Relaxed structures from a DFT study of these cases:
- solid Cu(C5H2F7N2)2 (C5H2F7N2 has SMILES N=C(C(F)=C([NH-])C(F)(F)F)C(F)(F)F); molecular crystal, 4 formula units per primitive cell
- gaseous Cu(C5H2F7N2)2 (C5H2F7N2 has SMILES N=C(C(F)=C([NH-])C(F)(F)F)C(F)(F)F); 4 formula units per primitive cell

They can include metastable forms, forms that only their symmetry keeps from distorting, and reference structures, such as a clean host or a free molecule. Many lattices were held, and may come from another functional.

The crystal (Cu(C5H2F7N2)2, net moment 4 μB), relaxed in rev-vdW-DF2 with the lattice free:
{"group": "P-1", "cell": {"a": 10.754, "b": 12.065, "c": 12.922, "alpha": 92.57, "beta": 90.05, "gamma": 112.4}, "sites": [["C", "2i", 0.002, 0.8427, 0.4171], ["C", "2i", 0.0107, 0.6992, 0.0331], ["C", "2i", 0.0245, 0.6599, 0.9319], ["C", "2i", 0.0277, 0.9385, 0.778], ["C", "2i", 0.033, 0.0176, 0.3107], ["C", "2i", 0.0405, 0.4695, 0.2325], ["C", "2i", 0.0432, 0.0959, 0.6539], ["C", "2i", 0.0727, 0.4372, 0.1227], ["C", "2i", 0.0889, 0.2876, 0.5649], ["C", "2i", 0.1295, 0.8064, 0.0794], ["C", "2i", 0.3323, 0.7068, 0.614], ["C", "2i", 0.3762, 0.1923, 0.0573], ["C", "2i", 0.4294, 0.8117, 0.4534], ["C", "2i", 0.4437, 0.3848, 0.1639], ["C", "2i", 0.4528, 0.7907, 0.5558], ["C", "2i", 0.4725, 0.5018, 0.7953], ["C", "2i", 0.4747, 0.11, 0.6102], ["C", "2i", 0.4755, 0.3208, 0.0822], ["C", "2i", 0.4814, 0.8989, 0.2788], ["C", "2i", 0.4858, 0.5407, 0.3075], ["Cu", "2i", 0.2619, 0.0465, 0.4489], ["Cu", "2i", 0.2661, 0.4797, 0.952], ["F", "2i", 0.023, 0.3427, 0.5104], ["F", "2i", 0.0609, 0.3959, 0.3016], ["F", "2i", 0.061, 0.1669, 0.1882], ["F", "2i", 0.0646, 0.0184, 0.8607], ["F", "2i", 0.0881, 0.5382, 0.7581], ["F", "2i", 0.1068, 0.8316, 0.1799], ["F", "2i", 0.1221, 0.5846, 0.2622], ["F", "2i", 0.1308, 0.3529, 0.6566], ["F", "2i", 0.1393, 0.9182, 0.7469], ["F", "2i", 0.1417, 0.7237, 0.8829], ["F", "2i", 0.1528, 0.9069, 0.0267], ["F", "2i", 0.1691, 0.1559, 0.6992], ["F", "2i", 0.2011, 0.2958, 0.5116], ["F", "2i", 0.2339, 0.7529, 0.6227], ["F", "2i", 0.2455, 0.7848, 0.0794], ["F", "2i", 0.2548, 0.1895, 0.0246], ["F", "2i", 0.2763, 0.5959, 0.567], ["F", "2i", 0.3022, 0.7505, 0.4124], ["F", "2i", 0.3258, 0.3265, 0.2154], ["F", "2i", 0.3552, 0.124, 0.1424], ["F", "2i", 0.3648, 0.5518, 0.2993], ["F", "2i", 0.366, 0.9194, 0.2739], ["F", "2i", 0.3681, 0.6936, 0.7125], ["F", "2i", 0.4224, 0.3502, 0.6589], ["F", "2i", 0.4226, 0.0106, 0.7697], ["F", "2i", 0.4226, 0.137, 0.9818], ["F", "2i", 0.4607, 0.7947, 0.2215], ["F", "2i", 0.4758, 0.4629, 0.3832], ["H", "2i", 0.0879, 0.3104, 0.8378], ["H", "2i", 0.1382, 0.8308, 0.5122], ["H", "2i", 0.1969, 0.1639, 0.3094], ["H", "2i", 0.2481, 0.5704, 0.1353], ["H", "2i", 0.2935, 0.9931, 0.6367], ["H", "2i", 0.3083, 0.3565, 0.7946], ["H", "2i", 0.4047, 0.697, 0.0256], ["H", "2i", 0.4308, 0.1848, 0.321], ["N", "2i", 0.0968, 0.3504, 0.9105], ["N", "2i", 0.1192, 0.8899, 0.4663], ["N", "2i", 0.1533, 0.0864, 0.3479], ["N", "2i", 0.1922, 0.5003, 0.0858], ["N", "2i", 0.3491, 0.0468, 0.5807], ["N", "2i", 0.3592, 0.434, 0.838], ["N", "2i", 0.4133, 0.6361, 0.9713], ["N", "2i", 0.4299, 0.1588, 0.3954]]}

A free molecule (10 C, 1 Cu, 14 F, 4 H and 4 N atoms, net moment 1 μB), relaxed in rev-vdW-DF2:
33
pbc="F F F"
H -0.725 -1.758 -1.777
H -0.743 2.464 0.391
H -0.195 -2.533 0.567
H 1.663 1.827 0.82
F -3.212 1.545 -3.033
F 3.212 -1.545 3.033
F -1.945 -2.325 -3.423
F -2.19 -0.519 -4.642
F -3.796 -1.16 -3.281
F -2.174 4.03 -2.355
F -3.768 3.384 -0.983
F -1.879 4.164 -0.188
F 1.314 -3.565 3.49
F 0.532 -4.263 1.564
F 2.691 -3.992 1.828
F 3.292 2.424 2.047
F 4.644 0.7 2.135
F 3.279 1.122 3.809
C -2.272 1.093 -2.145
C 2.272 -1.093 2.145
C -1.825 -0.225 -2.296
C -1.835 1.985 -1.159
C 1.343 -2.021 1.662
C 2.317 0.262 1.793
N -0.902 -0.781 -1.532
N -0.957 1.675 -0.223
N 0.366 -1.718 0.827
N 1.493 0.825 0.928
C -2.45 -1.053 -3.421
C -2.425 3.397 -1.181
C 1.48 -3.467 2.146
C 3.394 1.123 2.457
Cu 0 0 0
